Relaxed crystal structures

Na2Ca3Al2F14 (I213), relaxed in r2SCAN+rVV10:
{"group": "I2_13", "cell": {"a": 10.147}, "sites": [["Na", "8a", 0.0838, 0.0838, 0.0838], ["Ca", "12b", 0.466, 0, 0.25], ["Al", "8a", 0.2466, 0.2466, 0.2466], ["F", "8a", 0.4599, 0.4599, 0.4599], ["F", "24c", 0.1185, 0.1347, 0.3056], ["F", "24c", 0.136, 0.3624, 0.8149]]}

KMgAlF6 (Imma), relaxed in r2SCAN+rVV10:
{"group": "Imma", "cell": {"a": 7.016, "b": 6.96, "c": 9.868}, "sites": [["K", "4e", 0, 0.25, 0.6127], ["Mg", "4c", 0.25, 0.25, 0.25], ["Al", "4a", 0, 0, 0], ["F", "4e", 0, 0.25, 0.9487], ["F", "4e", 0, 0.25, 0.335], ["F", "16j", 0.1817, 0.0419, 0.123]]}

Cs2NaAl3F12 (R-3m), relaxed in r2SCAN+rVV10:
{"group": "R-3m", "cell": {"a": 6.998, "c": 18.028}, "sites": [["Cs", "6c", 0, 0, 0.3794], ["Na", "3a", 0, 0, 0], ["Al", "9d", 0.5, 0, 0.5], ["F", "18h", 0.845, 0.155, 0.0695], ["F", "18h", 0.1254, 0.8746, 0.1728]]}

NaLi2Al3F12 (C2/c), relaxed in r2SCAN+rVV10:
{"group": "C2/c", "cell": {"a": 6.992, "b": 11.949, "c": 11.948, "beta": 103.32}, "sites": [["Na", "4e", 0.5, 0.1379, 0.25], ["Li", "8f", 0.817, 0.9215, 0.2147], ["Al", "4a", 0, 0, 0], ["Al", "4b", 0, 0.5, 0], ["Al", "4c", 0.25, 0.25, 0], ["F", "8f", 0.029, 0.9738, 0.1487], ["F", "8f", 0.5877, 0.9905, 0.1513], ["F", "8f", 0.8188, 0.7792, 0.1505], ["F", "8f", 0.7447, 0.0406, 0.9876], ["F", "8f", 0.5562, 0.854, 0.9794], ["F", "8f", 0.9192, 0.8558, 0.9707]]}

Na2Be3Al2F14 (P21/m), relaxed in r2SCAN+rVV10:
{"group": "P2_1/m", "cell": {"a": 7.198, "b": 5.15, "c": 15.252, "beta": 96.71}, "sites": [["Na", "2e", 0.112, 0.25, 0.4444], ["Na", "2e", 0.6126, 0.25, 0.4514], ["Al", "2e", 0.3346, 0.75, 0.3361], ["Al", "2e", 0.835, 0.75, 0.3384], ["Be", "2e", 0.0159, 0.25, 0.0565], ["Be", "2e", 0.3402, 0.25, 0.1998], ["Be", "2e", 0.7637, 0.25, 0.2016], ["F", "2a", 0, 0, 0], ["F", "2e", 0.2099, 0.25, 0.1125], ["F", "2e", 0.8543, 0.25, 0.1153], ["F", "2e", 0.5477, 0.25, 0.1823], ["F", "4f", 0.3003, 0.0013, 0.2524], ["F", "4f", 0.8279, 0.0022, 0.2549], ["F", "2e", 0.0861, 0.75, 0.3426], ["F", "2e", 0.5824, 0.75, 0.3262], ["F", "4f", 0.3632, 0.5092, 0.4198], ["F", "4f", 0.8483, 0.5105, 0.4227]]}

Na2Be3Al2F14 (P21), relaxed in r2SCAN+rVV10:
{"group": "P2_1", "cell": {"a": 7.135, "b": 4.996, "c": 15.067, "beta": 96.89}, "sites": [["Na", "2a", 0.0973, 0, 0.4268], ["Na", "2a", 0.3892, 0.4259, 0.5499], ["Be", "2a", 0.0162, 0.9309, 0.0549], ["Be", "2a", 0.2408, 0.4957, 0.8008], ["Be", "2a", 0.3439, 0.989, 0.1967], ["Al", "2a", 0.1701, 0.9874, 0.6655], ["Al", "2a", 0.3317, 0.489, 0.3339], ["F", "2a", 0.011, 0.6352, 0.023], ["F", "2a", 0.0802, 0.415, 0.3299], ["F", "2a", 0.1179, 0.1771, 0.5655], ["F", "2a", 0.1435, 0.2913, 0.7308], ["F", "2a", 0.1447, 0.4738, 0.8864], ["F", "2a", 0.1892, 0.6993, 0.6021], ["F", "2a", 0.2111, 0.9862, 0.1087], ["F", "2a", 0.2236, 0.791, 0.7671], ["F", "2a", 0.2738, 0.7764, 0.2611], ["F", "2a", 0.3261, 0.698, 0.4281], ["F", "2a", 0.3416, 0.2739, 0.2385], ["F", "2a", 0.3807, 0.218, 0.4084], ["F", "2a", 0.4191, 0.0739, 0.6664], ["F", "2a", 0.4524, 0.4223, 0.8206]]}

Na2Be3Al2F14 (P1), relaxed in r2SCAN+rVV10:
{"group": "P1", "cell": {"a": 4.953, "b": 5.081, "c": 12.472, "alpha": 79.18, "beta": 98.31, "gamma": 121.1}, "sites": [["Na", "1a", 0.005, 0.995, 0.005], ["Na", "1a", 0.6734, 0.3474, 0.893], ["Al", "1a", 0.3699, 0.6102, 0.1001], ["Al", "1a", 0.5128, 0.4996, 0.5929], ["Be", "1a", 0.0956, 0.9043, 0.2317], ["Be", "1a", 0.1922, 0.8979, 0.4733], ["Be", "1a", 0.8402, 0.1018, 0.7171], ["F", "1a", 0.5403, 0.5527, -0.003], ["F", "1a", 0.4176, -0.0482, 0.0167], ["F", "1a", -0.0061, 0.3978, 0.04], ["F", "1a", 0.2226, 0.7002, 0.2083], ["F", "1a", 0.3162, 0.2495, 0.1881], ["F", "1a", 0.7668, 0.8054, 0.1701], ["F", "1a", 0.0602, 0.8638, 0.3559], ["F", "1a", 0.4198, 0.7648, 0.5036], ["F", "1a", 0.3871, 0.2463, 0.491], ["F", "1a", 0.9121, 0.714, 0.5506], ["F", "1a", 0.6064, 0.2359, 0.6892], ["F", "1a", 0.6448, 0.7462, 0.7014], ["F", "1a", 0.1147, 0.283, 0.6382], ["F", "1a", 0.9604, 0.144, 0.8326]]}

Na2Be3Al2F14 (P-1), relaxed in r2SCAN+rVV10:
{"group": "P-1", "cell": {"a": 7.154, "b": 5.087, "c": 15.268, "alpha": 90.82, "beta": 96.5, "gamma": 89.85}, "sites": [["Na", "2i", 0.1128, 0.2782, 0.4434], ["Na", "2i", 0.6137, 0.2225, 0.4465], ["Be", "2i", 0.0141, 0.2525, 0.0573], ["Be", "2i", 0.7566, 0.2252, 0.2001], ["Be", "2i", 0.3429, 0.2364, 0.1998], ["Al", "2i", 0.8353, 0.7457, 0.3372], ["Al", "2i", 0.335, 0.7495, 0.3366], ["F", "1a", 0, 0, 0], ["F", "1c", 0, 0.5, 0], ["F", "2i", 0.0848, 0.6774, 0.3344], ["F", "2i", 0.8801, 0.9923, 0.4186], ["F", "2i", 0.8474, -0.0149, 0.2507], ["F", "2i", 0.8506, 0.2594, 0.1155], ["F", "2i", 0.8317, 0.5148, 0.4232], ["F", "2i", 0.206, 0.2532, 0.1152], ["F", "2i", 0.7821, 0.4825, 0.2568], ["F", "2i", 0.2786, 0.0103, 0.2576], ["F", "2i", 0.3332, 0.9851, 0.4235], ["F", "2i", 0.3454, 0.5068, 0.2491], ["F", "2i", 0.3821, 0.5069, 0.4172], ["F", "2i", 0.5843, 0.8188, 0.3335], ["F", "2i", 0.5436, 0.1749, 0.177]]}

Na2Be3Al2F14 (P1), relaxed in r2SCAN+rVV10:
{"group": "P1", "cell": {"a": 7.147, "b": 4.999, "c": 15.008, "alpha": 90.93, "beta": 96.58, "gamma": 89.98}, "sites": [["Na", "1a", 0.1128, 0.2782, 0.4434], ["Na", "1a", 0.8836, 0.7085, 0.5687], ["Na", "1a", 0.6159, 0.2061, 0.4251], ["Na", "1a", 0.3839, 0.7799, 0.545], ["Be", "1a", 0.0141, 0.2054, 0.0515], ["Be", "1a", 0.9834, 0.7002, 0.9415], ["Be", "1a", 0.7565, 0.1771, 0.1918], ["Be", "1a", 0.2419, 0.7294, 0.7991], ["Be", "1a", 0.3468, 0.1859, 0.1874], ["Be", "1a", 0.6561, 0.7222, 0.7969], ["Al", "1a", 0.8367, 0.713, 0.3292], ["Al", "1a", 0.1625, 0.2228, 0.6615], ["Al", "1a", 0.3335, 0.7141, 0.3278], ["Al", "1a", 0.6604, 0.2237, 0.6612], ["F", "1a", -0.0021, 0.9084, 0.0196], ["F", "1a", 0.9886, 0.4061, 0.9736], ["F", "1a", 0.0843, 0.6272, 0.3256], ["F", "1a", 0.9128, 0.2954, 0.6655], ["F", "1a", 0.8864, 1.0022, 0.3939], ["F", "1a", 0.1111, 0.0111, 0.5666], ["F", "1a", 0.8395, 0.906, 0.2277], ["F", "1a", 0.1411, -0.0627, 0.7337], ["F", "1a", 0.8609, 0.2663, 0.1137], ["F", "1a", 0.1525, 0.7435, 0.8874], ["F", "1a", 0.8358, 0.527, 0.4295], ["F", "1a", 0.1748, 0.4916, 0.5875], ["F", "1a", 0.2109, 0.2508, 0.104], ["F", "1a", 0.7948, 0.749, 0.8827], ["F", "1a", 0.7728, 0.4055, 0.2651], ["F", "1a", 0.2174, 0.4414, 0.758], ["F", "1a", 0.2775, -0.0679, 0.2333], ["F", "1a", 0.7185, 0.9237, 0.727], ["F", "1a", 0.3224, 0.9844, 0.4042], ["F", "1a", 0.6627, 0.0266, 0.5615], ["F", "1a", 0.3589, 0.429, 0.2539], ["F", "1a", 0.6577, 0.4261, 0.7627], ["F", "1a", 0.3852, 0.5056, 0.4215], ["F", "1a", 0.6106, 0.5068, 0.5963], ["F", "1a", 0.584, 0.7908, 0.3252], ["F", "1a", 0.4119, 0.1398, 0.6623], ["F", "1a", 0.5452, 0.1343, 0.1598], ["F", "1a", 0.4543, 0.795, 0.8167]]}
